Relaxed structures from a DFT study of Si on Al's site next to a vacancy of O in Al2O3 (C2/m)

They can include metastable forms and reference structures, such as a clean host or a free molecule. Learned potentials proposed many of the starting structures, and made any amorphous part.

A periodic cell (Al75O113Si, charge +1), relaxed in HSE06:
189
Lattice="1.3653 11.6324 -5.4461 -10.4372 5.8162 -5.4461 3.1706 7.2702 10.8922" pbc="T T T"
Al -8.384 14.541 -9.276
Al -8.387 17.457 -9.284
O -8.005 11.625 -7.571
O -7.998 14.538 -7.569
O -7.995 17.454 -7.576
Al -5.194 13.018 -7.047
Al -5.193 15.962 -7.047
O -4.288 11.525 -6.758
O -4.271 14.494 -6.76
Al -8.33 10.178 -6.442
Al -8.318 13.082 -6.438
Al -2.434 14.523 -6.435
Al -8.315 15.994 -6.441
O -6.498 10.158 -5.803
O -0.601 11.603 -5.818
O -6.489 13.068 -5.804
O -6.489 15.99 -5.805
O -6.487 18.905 -5.818
O -8.469 8.7 -5.083
O -2.573 10.127 -5.095
O -8.481 11.62 -5.077
O -2.588 13.061 -5.074
O -8.478 14.537 -5.08
O -2.585 15.986 -5.077
Al -6.653 8.748 -4.452
Al -6.647 17.45 -4.452
Al -6.644 20.357 -4.456
Al -6.633 5.788 -4.449
Al -0.708 10.189 -4.433
Al -6.648 11.637 -4.449
Al -0.752 13.085 -4.45
Al -6.651 14.541 -4.447
O -4.789 8.727 -4.222
O 1.121 10.183 -4.122
O -4.803 11.632 -4.12
O 1.091 13.079 -4.13
O -4.812 14.542 -4.113
O -4.808 17.45 -4.119
Al -3.873 7.271 -3.85
Al -3.87 10.178 -3.843
Al -3.878 13.089 -3.822
Al -3.874 15.995 -3.827
O -6.915 7.269 -3.354
O -6.95 4.35 -3.313
O -1.035 8.724 -3.323
O -6.95 10.178 -3.312
O -1.062 11.626 -3.317
O -6.966 13.086 -3.312
O -1.067 14.536 -3.311
O -6.973 16 -3.313
O -6.966 18.908 -3.314
O -6.96 21.809 -3.307
O -3.483 4.347 -2.124
O -3.485 7.268 -2.145
O -3.48 10.17 -2.138
O -3.473 13.088 -2.116
O -3.471 15.988 -2.118
O -3.459 18.9 -2.133
Al -0.662 5.815 -1.608
Al -6.559 7.258 -1.625
Al -0.651 8.724 -1.608
Al -6.56 10.177 -1.603
Al -0.656 11.634 -1.609
Al -6.57 13.086 -1.606
Al -0.668 14.545 -1.602
Al -6.567 15.996 -1.609
Al -0.658 17.464 -1.616
Al -6.547 18.902 -1.612
Al -6.489 21.81 -1.622
O 0.267 4.357 -1.322
O -5.631 5.799 -1.329
O 0.278 7.266 -1.325
O -5.626 8.717 -1.336
O 0.281 10.181 -1.325
O -5.628 11.634 -1.315
O 0.272 13.091 -1.318
O -5.636 14.541 -1.313
O 0.266 16 -1.313
O -5.622 17.445 -1.318
O -5.596 20.344 -1.321
Al -3.791 5.809 -0.996
Al -3.786 8.718 -0.998
Al -3.789 11.627 -0.996
Al 2.118 13.088 -0.997
Al -3.799 14.539 -0.985
Al -3.782 17.451 -1
Al -3.761 20.354 -0.997
O -1.968 2.892 -0.366
O -1.962 5.813 -0.372
O -1.955 8.724 -0.373
O -7.86 10.18 -0.365
O -1.956 11.634 -0.368
O -7.87 13.092 -0.366
O -1.952 17.443 -0.368
O -1.956 14.54 -0.328
O -3.944 7.272 0.359
O -3.941 10.184 0.362
O 1.958 11.639 0.365
O -3.942 13.098 0.384
O 1.958 14.544 0.367
O -3.944 15.982 0.381
O -3.93 18.893 0.367
O -3.926 21.815 0.366
Al -2.12 4.36 0.996
Al -2.113 7.273 0.993
Al -2.11 10.18 0.994
Al -8.023 11.631 0.993
Al -2.113 13.073 0.987
Al -2.119 16.007 0.974
Al -2.107 18.896 0.997
O -0.275 4.357 1.316
O -0.273 7.272 1.317
O -6.17 8.727 1.319
O -0.271 10.184 1.315
O -6.183 11.63 1.32
O -0.28 13.098 1.329
O -6.195 14.542 1.32
O -0.294 15.983 1.339
O -6.179 17.456 1.316
O -0.271 18.892 1.324
O -6.147 20.354 1.326
Al 0.659 2.904 1.604
Al 0.657 5.815 1.609
Al -5.234 7.272 1.608
Al 0.661 8.727 1.606
Al -5.235 10.182 1.607
Al 0.658 11.64 1.601
Al -5.257 13.088 1.606
Al 0.664 14.543 1.601
Al -5.258 15.996 1.605
Al 0.649 17.435 1.604
Al -5.22 18.896 1.614
O -2.424 5.818 2.125
O -2.42 8.735 2.127
O -2.415 11.649 2.128
O -2.416 17.428 2.123
O -2.417 20.336 2.136
O -2.423 14.542 2.214
O 1.063 2.909 3.311
O 1.051 5.823 3.318
O 1.044 8.746 3.317
O -4.832 10.183 3.314
O 1.007 11.683 3.321
O -4.846 13.089 3.307
O 1.025 14.582 3.326
O -4.852 15.997 3.309
O 0.986 17.388 3.333
O 1.038 20.323 3.326
Al -2.018 8.762 3.834
Al -2.035 11.711 3.831
Si -2.015 14.715 3.826
Al -2.045 17.303 3.833
O -1.097 7.293 4.125
O -1.106 10.242 4.126
O -6.97 11.649 4.127
O -1.165 13.272 4.099
O -7.004 14.543 4.119
Al 0.746 4.365 4.446
Al 0.741 7.282 4.447
Al 0.734 10.201 4.447
Al -5.134 11.639 4.447
Al -5.165 14.54 4.428
Al 0.753 13.121 4.462
Al 0.935 15.986 4.495
Al 0.722 18.88 4.463
O -3.27 14.538 4.979
O -3.31 8.73 5.083
O 2.564 10.202 5.072
O -3.31 11.654 5.082
O 2.583 13.11 5.072
O 2.661 15.992 5.085
O 0.583 5.81 5.818
O 0.582 8.737 5.81
O 0.575 11.673 5.799
O -5.281 13.109 5.808
O 0.603 14.577 5.792
Al 2.404 8.725 6.44
Al 2.42 11.637 6.435
Al -3.47 10.162 6.45
Al 2.467 14.532 6.464
O -1.622 13.081 6.742
O -1.633 10.171 6.771
Al -0.705 8.714 7.061
Al -0.702 11.624 7.064
O 2.088 7.265 7.579
O 2.09 10.186 7.569
O 2.108 13.091 7.573
Al 2.506 7.27 9.282
Al 2.494 10.179 9.278

A periodic cell (Al75O113Si, net moment 1 μB), relaxed in HSE06:
189
Lattice="1.3653 11.6324 -5.4461 -10.4372 5.8162 -5.4461 3.1706 7.2702 10.8922" pbc="T T T"
Al -8.402 14.544 -9.281
Al -8.399 17.454 -9.285
O -8.038 11.64 -7.577
O -8.013 14.541 -7.572
O -8.008 17.451 -7.576
Al -5.215 12.99 -7.06
Al -5.195 15.949 -7.055
O -4.288 14.467 -6.761
Al -8.352 10.188 -6.444
Al -8.334 13.09 -6.438
Al -2.445 14.505 -6.437
Al -8.322 15.997 -6.441
O -6.498 10.252 -5.861
O -0.591 11.622 -5.817
O -6.498 13.077 -5.81
O -6.491 15.985 -5.81
O -6.49 18.901 -5.814
O -8.472 8.741 -5.077
O -2.572 10.175 -5.078
O -8.493 11.631 -5.074
O -2.604 13.05 -5.089
O -8.484 14.537 -5.077
O -2.589 15.976 -5.077
Al -6.633 5.819 -4.463
Al -6.652 8.697 -4.453
Al -6.652 11.648 -4.457
Al -0.75 13.074 -4.46
Al -6.652 14.543 -4.451
Al -6.647 17.447 -4.453
Al -6.646 20.356 -4.456
Al -0.735 10.174 -4.447
O -4.792 8.719 -4.201
O 1.103 10.182 -4.125
O -4.809 11.639 -4.139
O 1.094 13.087 -4.129
O -4.812 14.542 -4.116
O -4.807 17.448 -4.121
Al -3.864 7.261 -3.853
Al -3.88 10.18 -3.852
Al -3.879 13.088 -3.826
Al -3.876 15.995 -3.826
O -6.954 4.356 -3.317
O -6.952 7.263 -3.309
O -1.05 8.724 -3.314
O -6.932 10.171 -3.34
O -1.057 11.629 -3.317
O -6.963 13.089 -3.314
O -1.071 14.531 -3.322
O -6.965 15.994 -3.315
O -6.951 18.9 -3.324
O -6.95 21.814 -3.324
O -3.495 4.33 -2.122
O -3.49 7.262 -2.137
O -3.49 10.172 -2.142
O -3.476 13.086 -2.124
O -3.473 15.996 -2.119
O -3.47 18.901 -2.126
Al -0.669 5.816 -1.601
Al -6.556 7.248 -1.605
Al -0.663 8.729 -1.606
Al -6.557 10.172 -1.622
Al -0.66 11.636 -1.608
Al -6.562 13.086 -1.607
Al -0.664 14.544 -1.615
Al -6.567 15.993 -1.608
Al -0.669 17.462 -1.606
Al -6.569 18.901 -1.613
Al -6.552 21.809 -1.616
O 0.255 4.358 -1.307
O -5.634 5.784 -1.315
O 0.264 7.271 -1.312
O -5.628 8.713 -1.331
O 0.275 10.181 -1.319
O -5.627 11.63 -1.325
O 0.275 13.092 -1.326
O -5.627 14.541 -1.317
O 0.265 16.003 -1.317
O -5.629 17.447 -1.322
O -5.625 20.352 -1.325
Al -3.796 5.8 -0.998
Al -3.788 8.719 -1
Al -3.783 11.63 -0.993
Al 2.116 13.089 -0.998
Al -3.786 14.538 -0.987
Al -3.793 17.451 -0.989
Al -3.788 20.361 -0.999
O -1.974 2.881 -0.375
O -1.971 5.807 -0.366
O -1.964 8.723 -0.371
O -7.854 10.18 -0.378
O -1.957 11.632 -0.369
O -7.862 13.087 -0.369
O -1.955 14.548 -0.367
O -1.957 17.451 -0.344
O -3.95 7.267 0.364
O -3.945 10.185 0.363
O 1.96 11.631 0.365
O -3.938 13.1 0.375
O 1.959 14.546 0.361
O -3.943 16.001 0.38
O -3.946 18.905 0.365
O -3.938 21.812 0.366
Al -2.128 4.356 0.995
Al -2.125 7.275 0.997
Al -2.114 10.194 0.998
Al -8.011 11.634 0.989
Al -2.105 13.109 1.023
Al -2.116 15.986 0.994
Al -2.11 18.927 0.975
O -0.287 4.359 1.321
O -0.285 7.272 1.322
O -6.17 8.726 1.317
O -0.273 10.181 1.318
O -6.171 11.637 1.316
O -0.261 13.087 1.313
O -6.179 14.538 1.319
O -0.277 15.996 1.349
O -6.177 17.446 1.319
O -0.278 18.888 1.317
O -6.167 20.361 1.32
Al 0.659 2.91 1.605
Al 0.646 5.816 1.61
Al -5.24 7.271 1.613
Al 0.655 8.725 1.61
Al -5.238 10.182 1.608
Al 0.666 11.632 1.611
Al -5.236 13.089 1.612
Al 0.671 14.537 1.615
Al -5.249 15.992 1.612
Al 0.668 17.444 1.612
Al -5.244 18.901 1.607
O -2.435 5.816 2.132
O -2.429 8.736 2.126
O -2.418 11.651 2.133
O -2.373 14.568 2.146
O -2.42 20.349 2.126
O -2.45 17.498 2.156
O 1.06 2.913 3.311
O 1.051 5.819 3.315
O 1.046 8.73 3.319
O -4.84 10.18 3.315
O 1.058 11.636 3.319
O -4.839 13.089 3.315
O 1.152 14.514 3.301
O -4.869 16.007 3.318
O 1.064 17.418 3.318
O 0.989 20.297 3.329
Al -2.023 8.763 3.831
Al -2.012 11.725 3.84
Si -2.124 17.25 3.797
Al -1.904 14.811 3.874
O -1.104 7.29 4.123
O -1.102 10.228 4.123
O -6.985 11.631 4.125
O -1.081 13.186 4.126
O -6.985 14.538 4.13
O -1.205 18.685 4.087
Al 0.747 4.364 4.45
Al -5.142 11.639 4.449
Al -5.122 14.544 4.444
Al 0.74 7.275 4.45
Al 0.737 10.188 4.453
Al 0.746 13.092 4.453
Al 0.798 15.948 4.451
Al 0.733 18.839 4.461
O -3.319 8.731 5.077
O 2.575 10.172 5.081
O -3.315 11.647 5.08
O 2.591 13.07 5.089
O -3.296 14.563 5.096
O 2.599 15.993 5.085
O 0.59 5.816 5.81
O 0.583 8.721 5.815
O 0.591 11.627 5.816
O -5.298 13.095 5.812
O 0.638 14.509 5.841
Al 2.417 8.722 6.439
Al -3.475 10.184 6.44
Al 2.42 11.629 6.44
Al 2.439 14.528 6.456
O -1.638 10.168 6.768
O -1.63 13.076 6.774
Al -0.714 8.71 7.055
Al -0.703 11.621 7.058
O 2.106 7.269 7.577
O 2.101 10.171 7.579
O 2.12 13.075 7.586
Al 2.518 7.268 9.284
Al 2.507 10.168 9.285

A periodic cell (Al75O113Si, charge -1), relaxed in HSE06:
189
Lattice="1.3653 11.6324 -5.4461 -10.4372 5.8162 -5.4461 3.1706 7.2702 10.8922" pbc="T T T"
Al -8.415 14.534 -9.276
Al -8.43 17.453 -9.271
O -8.01 11.629 -7.583
O -8.013 14.538 -7.571
O -8.019 17.453 -7.565
Al -5.175 12.998 -7.052
Al -5.197 15.957 -7.057
O -4.211 11.588 -6.766
O -4.268 14.503 -6.766
Al -8.257 10.162 -6.461
Al -8.309 13.074 -6.443
Al -2.424 14.542 -6.429
Al -8.319 15.99 -6.434
O -6.441 10.145 -5.795
O -0.558 11.691 -5.77
O -6.485 13.077 -5.817
O -6.493 15.99 -5.81
O -6.49 18.897 -5.817
O -8.472 8.706 -5.085
O -8.463 11.623 -5.088
O -2.562 13.129 -5.064
O -8.477 14.539 -5.075
O -2.579 16.007 -5.074
O -2.49 10.308 -4.989
Al -6.674 5.781 -4.46
Al -6.651 8.737 -4.473
Al -6.624 11.606 -4.484
Al -6.646 14.527 -4.456
Al -6.649 17.443 -4.452
Al -6.647 20.354 -4.453
Al -0.737 10.203 -4.419
Al -0.73 13.103 -4.443
O -4.802 8.713 -4.182
O 1.092 10.173 -4.105
O -4.806 11.638 -4.112
O 1.109 13.11 -4.111
O -4.81 14.543 -4.119
O -4.809 17.444 -4.123
Al -3.894 7.249 -3.854
Al -3.863 10.178 -3.874
Al -3.867 13.087 -3.842
Al -3.871 15.993 -3.831
O -6.975 4.338 -3.315
O -6.955 7.263 -3.337
O -1.058 8.728 -3.297
O -6.968 10.169 -3.315
O -1.007 11.67 -3.281
O -6.965 13.077 -3.33
O -1.045 14.562 -3.306
O -6.969 15.992 -3.316
O -6.957 18.895 -3.318
O -6.948 21.801 -3.33
O -3.485 4.364 -2.124
O -3.503 7.264 -2.139
O -3.497 10.166 -2.145
O -3.471 13.087 -2.133
O -3.474 15.993 -2.124
O -3.48 18.9 -2.126
Al -0.639 5.81 -1.605
Al -6.566 7.254 -1.626
Al -0.653 8.722 -1.6
Al -6.565 10.172 -1.616
Al -0.637 11.643 -1.587
Al -6.566 13.083 -1.627
Al -0.656 14.556 -1.6
Al -6.564 15.996 -1.611
Al -0.655 17.471 -1.602
Al -6.571 18.903 -1.606
Al -6.608 21.808 -1.607
O 0.296 4.359 -1.317
O -5.64 5.795 -1.324
O 0.284 7.27 -1.309
O -5.637 8.712 -1.329
O 0.279 10.177 -1.301
O -5.634 11.629 -1.33
O 0.282 13.106 -1.296
O -5.63 14.539 -1.332
O 0.276 16.012 -1.309
O -5.627 17.449 -1.323
O -5.641 20.359 -1.32
Al -3.792 5.814 -0.994
Al -3.794 8.72 -1.007
Al -3.797 11.624 -1.015
Al 2.119 13.097 -0.988
Al -3.788 14.536 -0.994
Al -3.781 17.449 -0.984
Al -3.792 20.351 -0.986
O -1.944 2.941 -0.359
O -1.95 5.824 -0.369
O -1.959 8.722 -0.367
O -7.858 10.18 -0.373
O -1.958 11.624 -0.372
O -7.863 13.101 -0.39
O -1.955 14.538 -0.356
O -1.952 17.444 -0.365
O -3.958 13.07 0.345
O -3.945 7.268 0.366
O -3.949 10.171 0.36
O 1.955 11.633 0.379
O 1.962 14.538 0.369
O -3.941 15.992 0.372
O -3.938 18.885 0.378
O -3.957 21.795 0.367
Al -2.101 4.371 0.994
Al -2.109 7.271 0.996
Al -2.121 10.17 0.997
Al -8.019 11.635 0.99
Al -2.12 13.049 0.965
Al -2.112 15.997 1.016
Al -2.099 18.862 1.052
O -0.258 4.376 1.326
O -0.265 7.276 1.32
O -6.172 8.715 1.312
O -0.276 10.184 1.32
O -6.178 11.623 1.299
O -0.283 13.091 1.314
O -6.171 14.547 1.29
O -0.259 15.989 1.346
O -6.175 17.45 1.31
O -0.251 18.899 1.325
O -6.181 20.355 1.323
Al 0.682 2.924 1.613
Al 0.684 5.826 1.603
Al -5.239 7.265 1.612
Al 0.663 8.733 1.61
Al -5.247 10.174 1.607
Al 0.651 11.642 1.615
Al -5.256 13.083 1.594
Al 0.67 14.534 1.618
Al -5.245 15.997 1.606
Al -5.244 18.903 1.609
Al 0.687 17.454 1.655
O -2.417 5.825 2.133
O -2.423 8.727 2.133
O -2.432 11.625 2.121
O -2.492 14.447 2.112
O -2.425 20.336 2.134
O -2.342 17.407 2.166
O 1.067 2.921 3.323
O 1.057 5.834 3.316
O 1.037 8.76 3.32
O -4.857 10.17 3.315
O 0.982 11.692 3.334
O -4.887 13.062 3.305
O 1.088 14.559 3.311
O -4.879 15.962 3.312
O 1.345 17.571 3.279
O 1.097 20.386 3.327
Al -2.032 8.767 3.846
Al -2.06 11.722 3.832
Si -2.213 14.724 3.776
Al -1.732 17.091 3.903
O -1.096 7.303 4.125
O -1.123 10.248 4.128
O -7.028 11.624 4.121
O -1.237 13.295 4.074
O -7.022 14.53 4.117
Al -5.205 14.513 4.449
Al 0.706 16.123 4.383
Al 0.75 4.379 4.455
Al 0.743 7.291 4.453
Al 0.719 10.218 4.459
Al -5.187 11.618 4.452
Al 0.711 13.17 4.463
Al 0.768 18.918 4.465
O -3.327 8.727 5.083
O 2.565 10.202 5.064
O -3.345 11.619 5.079
O 2.572 13.085 5.079
O -3.387 14.406 5.054
O 2.557 15.998 5.102
O 0.592 5.82 5.809
O 0.587 8.744 5.811
O 0.561 11.653 5.808
O -5.351 13.056 5.816
O 0.586 14.492 5.842
Al 2.425 8.742 6.425
Al -3.484 10.15 6.441
Al 2.416 11.655 6.432
Al 2.402 14.557 6.439
O -1.642 10.165 6.774
O -1.661 13.062 6.759
Al -0.693 8.721 7.075
Al -0.718 11.622 7.065
O 2.15 7.292 7.542
O 2.115 10.195 7.565
O 2.123 13.088 7.585
Al 2.465 7.262 9.266
Al 2.513 10.188 9.277

A periodic cell (Al75O113Si, charge +1), relaxed in DD-r2SCAN (33.2% exact exchange):
189
Lattice="1.3586 11.5454 -5.41 -10.3475 5.7727 -5.41 3.1359 7.2159 10.82" pbc="T T T"
Al -8.307 14.432 -9.214
Al -8.31 17.325 -9.223
O -7.93 11.538 -7.521
O -7.924 14.429 -7.519
O -7.921 17.323 -7.527
Al -5.151 12.921 -7
Al -5.15 15.843 -7.001
O -4.248 11.44 -6.715
O -4.232 14.386 -6.717
Al -8.257 10.101 -6.398
Al -8.245 12.984 -6.395
Al -2.409 14.414 -6.392
Al -8.243 15.874 -6.398
O -6.44 10.082 -5.762
O -0.593 11.516 -5.777
O -6.432 12.971 -5.763
O -6.432 15.87 -5.765
O -6.43 18.763 -5.777
O -8.398 8.634 -5.052
O -2.552 10.05 -5.064
O -8.411 11.533 -5.046
O -2.566 12.963 -5.043
O -8.408 14.428 -5.048
O -2.562 15.866 -5.045
Al -6.578 5.745 -4.42
Al -6.597 8.682 -4.42
Al -0.703 10.111 -4.404
Al -6.593 11.549 -4.42
Al -0.746 12.987 -4.421
Al -6.596 14.432 -4.418
Al -6.592 17.319 -4.423
Al -6.589 20.204 -4.427
O -4.75 8.661 -4.185
O 1.112 10.106 -4.093
O -4.763 11.544 -4.091
O 1.083 12.981 -4.101
O -4.771 14.433 -4.084
O -4.768 17.319 -4.09
Al -3.835 7.217 -3.822
Al -3.833 10.102 -3.816
Al -3.842 12.991 -3.797
Al -3.838 15.875 -3.801
O -6.896 4.318 -3.291
O -6.863 7.215 -3.331
O -1.032 8.658 -3.3
O -6.898 10.102 -3.289
O -1.057 11.538 -3.295
O -6.912 12.988 -3.29
O -1.061 14.427 -3.289
O -6.919 15.88 -3.291
O -6.913 18.766 -3.291
O -6.908 21.646 -3.285
O -3.45 4.314 -2.11
O -3.451 7.214 -2.129
O -3.446 10.093 -2.123
O -3.44 12.99 -2.102
O -3.438 15.868 -2.104
O -3.427 18.758 -2.119
Al -0.66 5.771 -1.597
Al -6.51 7.203 -1.613
Al -0.65 8.658 -1.597
Al -6.51 10.1 -1.592
Al -0.655 11.546 -1.599
Al -6.519 12.987 -1.596
Al -0.667 14.435 -1.592
Al -6.517 15.876 -1.599
Al -0.656 17.332 -1.605
Al -6.497 18.76 -1.601
Al -6.44 21.646 -1.611
O 0.266 4.324 -1.316
O -5.585 5.756 -1.322
O 0.276 7.211 -1.318
O -5.58 8.651 -1.328
O 0.279 10.104 -1.318
O -5.582 11.547 -1.307
O 0.269 12.992 -1.311
O -5.59 14.431 -1.305
O 0.264 15.88 -1.307
O -5.576 17.314 -1.311
O -5.551 20.192 -1.314
Al -3.76 5.765 -0.988
Al -3.755 8.653 -0.989
Al -3.757 11.54 -0.988
Al 2.101 12.99 -0.99
Al -3.767 14.43 -0.978
Al -3.751 17.32 -0.992
Al -3.731 20.201 -0.99
O -1.952 2.87 -0.361
O -1.946 5.768 -0.367
O -1.939 8.659 -0.368
O -7.796 10.104 -0.36
O -1.94 11.547 -0.363
O -7.806 12.993 -0.361
O -1.936 17.312 -0.363
O -1.941 14.43 -0.323
O -3.915 7.216 0.355
O -3.912 10.107 0.359
O 1.938 11.551 0.36
O -3.913 12.999 0.38
O 1.939 14.434 0.362
O -3.915 15.862 0.377
O -3.902 18.752 0.362
O -3.898 21.651 0.362
Al -2.106 4.326 0.989
Al -2.099 7.218 0.986
Al -2.097 10.103 0.987
Al -7.962 11.544 0.986
Al -2.099 12.975 0.982
Al -2.105 15.887 0.967
Al -2.093 18.754 0.991
O -0.277 4.324 1.309
O -0.274 7.217 1.31
O -6.124 8.661 1.313
O -0.272 10.107 1.309
O -6.136 11.542 1.314
O -0.281 12.999 1.322
O -6.148 14.433 1.313
O -0.294 15.863 1.33
O -6.133 17.325 1.309
O -0.272 18.751 1.317
O -6.101 20.202 1.32
Al 0.654 2.881 1.593
Al 0.652 5.771 1.598
Al -5.192 7.217 1.598
Al 0.656 8.661 1.595
Al -5.192 10.105 1.597
Al 0.653 11.551 1.591
Al -5.214 12.989 1.595
Al 0.66 14.434 1.591
Al -5.215 15.876 1.595
Al 0.644 17.305 1.593
Al -5.178 18.754 1.603
O -2.413 5.774 2.112
O -2.408 8.668 2.114
O -2.403 11.561 2.116
O -2.404 17.298 2.11
O -2.405 20.184 2.122
O -2.411 14.432 2.202
O 1.055 2.886 3.289
O 1.043 5.778 3.295
O 1.036 8.679 3.295
O -4.792 10.107 3.292
O 0.999 11.593 3.299
O -4.806 12.99 3.284
O 1.017 14.471 3.303
O -4.811 15.877 3.287
O 0.978 17.258 3.31
O 1.03 20.171 3.303
Al -2.009 8.695 3.809
Al -2.025 11.621 3.807
Si -2.005 14.601 3.801
Al -2.036 17.177 3.808
O -1.092 7.237 4.096
O -1.101 10.163 4.097
O -6.917 11.561 4.098
O -1.158 13.171 4.071
O -6.95 14.433 4.09
Al 0.736 4.331 4.417
Al 0.731 7.226 4.418
Al 0.724 10.123 4.418
Al -5.097 11.551 4.418
Al 0.742 13.021 4.432
Al -5.127 14.431 4.4
Al 0.713 18.739 4.432
Al 0.919 15.866 4.464
O -3.246 14.428 4.947
O 2.538 10.125 5.041
O 2.557 13.011 5.041
O -3.288 8.664 5.052
O -3.287 11.565 5.05
O 2.632 15.872 5.053
O 0.571 5.766 5.777
O 0.569 8.671 5.769
O 0.562 11.585 5.759
O -5.245 13.011 5.767
O 0.589 14.468 5.752
Al 2.377 8.66 6.396
Al -3.45 10.086 6.407
Al 2.391 11.549 6.392
Al 2.437 14.423 6.421
O -1.628 10.095 6.728
O -1.617 12.984 6.699
Al -0.704 8.649 7.013
Al -0.7 11.537 7.017
O 2.058 7.21 7.529
O 2.06 10.109 7.52
O 2.077 12.992 7.523
Al 2.473 7.215 9.22
Al 2.462 10.103 9.216

A periodic cell (Al75O113Si, net moment 1 μB), relaxed in DD-r2SCAN (33.2% exact exchange):
189
Lattice="1.3586 11.5454 -5.41 -10.3475 5.7727 -5.41 3.1359 7.2159 10.82" pbc="T T T"
Al -8.322 14.436 -9.218
Al -8.319 17.323 -9.222
O -7.961 11.554 -7.526
O -7.936 14.433 -7.522
O -7.931 17.321 -7.525
Al -5.167 12.894 -7.012
Al -5.149 15.831 -7.008
O -4.244 14.36 -6.718
Al -8.276 10.112 -6.4
Al -8.258 12.993 -6.395
Al -2.417 14.398 -6.393
Al -8.247 15.878 -6.397
O -6.437 10.177 -5.821
O -0.58 11.535 -5.775
O -6.438 12.98 -5.769
O -6.431 15.866 -5.769
O -6.43 18.76 -5.773
O -2.579 12.952 -5.057
O -8.398 8.677 -5.044
O -2.548 10.098 -5.046
O -8.419 11.545 -5.042
O -8.41 14.429 -5.045
O -2.564 15.857 -5.045
Al -6.576 5.777 -4.433
Al -6.594 8.633 -4.422
Al -0.726 10.098 -4.418
Al -6.594 11.561 -4.427
Al -0.741 12.976 -4.43
Al -6.593 14.435 -4.422
Al -6.589 17.317 -4.423
Al -6.588 20.205 -4.426
O -4.75 8.654 -4.165
O 1.097 10.107 -4.095
O -4.766 11.552 -4.109
O 1.088 12.989 -4.099
O -4.768 14.434 -4.086
O -4.764 17.318 -4.091
Al -3.824 7.207 -3.825
Al -3.84 10.104 -3.824
Al -3.84 12.99 -3.8
Al -3.837 15.875 -3.8
O -6.898 4.325 -3.294
O -6.897 7.21 -3.286
O -1.043 8.659 -3.29
O -6.876 10.096 -3.317
O -1.049 11.542 -3.294
O -6.907 12.991 -3.291
O -1.063 14.422 -3.299
O -6.908 15.875 -3.292
O -6.895 18.759 -3.3
O -6.894 21.651 -3.301
O -3.458 4.299 -2.108
O -3.452 7.208 -2.121
O -3.453 10.097 -2.126
O -3.44 12.988 -2.11
O -3.438 15.877 -2.105
O -3.434 18.76 -2.112
Al -0.665 5.773 -1.59
Al -6.503 7.195 -1.594
Al -0.658 8.664 -1.595
Al -6.505 10.096 -1.611
Al -0.655 11.55 -1.597
Al -6.509 12.989 -1.596
Al -0.659 14.436 -1.603
Al -6.514 15.874 -1.597
Al -0.664 17.332 -1.594
Al -6.516 18.76 -1.602
Al -6.5 21.647 -1.604
O 0.256 4.327 -1.3
O -5.584 5.742 -1.307
O 0.265 7.217 -1.305
O -5.579 8.649 -1.323
O 0.276 10.106 -1.312
O -5.578 11.544 -1.318
O 0.276 12.995 -1.319
O -5.578 14.433 -1.31
O 0.266 15.884 -1.31
O -5.58 17.317 -1.314
O -5.577 20.2 -1.318
Al -3.762 5.758 -0.99
Al -3.754 8.655 -0.991
Al -3.749 11.544 -0.985
Al 2.102 12.992 -0.99
Al -3.752 14.43 -0.979
Al -3.759 17.321 -0.981
Al -3.754 20.209 -0.991
O -1.955 2.86 -0.369
O -1.952 5.764 -0.36
O -1.945 8.659 -0.365
O -7.788 10.105 -0.372
O -1.939 11.546 -0.363
O -7.796 12.99 -0.363
O -1.936 14.44 -0.362
O -1.938 17.321 -0.338
O -3.918 7.213 0.361
O -3.913 10.109 0.359
O 1.944 11.545 0.361
O -3.906 13.002 0.37
O 1.943 14.438 0.357
O -3.911 15.882 0.376
O -3.914 18.764 0.362
O -3.907 21.649 0.362
Al -2.111 4.324 0.989
Al -2.108 7.221 0.991
Al -2.098 10.118 0.992
Al -7.947 11.547 0.983
Al -2.089 13.011 1.016
Al -2.099 15.867 0.989
Al -2.094 18.785 0.97
O -0.285 4.327 1.315
O -0.283 7.218 1.315
O -6.12 8.661 1.311
O -0.272 10.105 1.312
O -6.122 11.55 1.31
O -0.259 12.99 1.307
O -6.13 14.43 1.313
O -0.275 15.877 1.341
O -6.128 17.316 1.313
O -0.276 18.748 1.312
O -6.117 20.209 1.314
Al 0.657 2.889 1.595
Al 0.644 5.773 1.6
Al -5.194 7.217 1.604
Al 0.653 8.66 1.6
Al -5.193 10.106 1.598
Al 0.664 11.546 1.601
Al -5.191 12.992 1.602
Al 0.669 14.429 1.605
Al -5.204 15.873 1.602
Al 0.666 17.315 1.603
Al -5.199 18.761 1.597
O -2.42 5.773 2.119
O -2.414 8.671 2.113
O -2.404 11.564 2.119
O -2.36 14.458 2.132
O -2.435 17.369 2.145
O -2.405 20.198 2.114
O 1.055 2.892 3.29
O 1.046 5.776 3.293
O 1.041 8.666 3.297
O -4.798 10.104 3.293
O 1.053 11.55 3.297
O -4.797 12.991 3.293
O 1.146 14.406 3.279
O -4.827 15.888 3.296
O 1.06 17.288 3.296
O 0.985 20.147 3.306
Al -2.012 8.699 3.807
Al -2.001 11.639 3.815
Al -1.896 14.7 3.848
Si -2.11 17.123 3.774
O -1.096 7.237 4.095
O -1.095 10.153 4.095
O -6.93 11.544 4.096
O -1.074 13.088 4.098
O -6.929 14.43 4.102
O -1.194 18.547 4.06
Al 0.74 4.332 4.421
Al 0.733 7.221 4.422
Al 0.73 10.113 4.424
Al -5.102 11.552 4.421
Al 0.739 12.995 4.424
Al -5.082 14.435 4.415
Al 0.788 15.83 4.422
Al 0.725 18.699 4.432
O -3.294 8.666 5.047
O -3.29 11.56 5.05
O 2.552 10.097 5.05
O 2.568 12.973 5.058
O -3.272 14.453 5.065
O 2.575 15.874 5.055
O 0.58 5.773 5.77
O 0.573 8.657 5.775
O 0.581 11.542 5.776
O -5.261 12.997 5.772
O 0.627 14.403 5.8
Al 2.392 8.658 6.397
Al -3.452 10.109 6.398
Al 2.395 11.543 6.398
Al 2.413 14.421 6.413
O -1.629 10.093 6.725
O -1.621 12.98 6.732
Al -0.709 8.646 7.008
Al -0.698 11.535 7.012
O 2.079 7.215 7.528
O 2.074 10.095 7.53
O 2.092 12.979 7.537
Al 2.488 7.214 9.223
Al 2.477 10.092 9.224
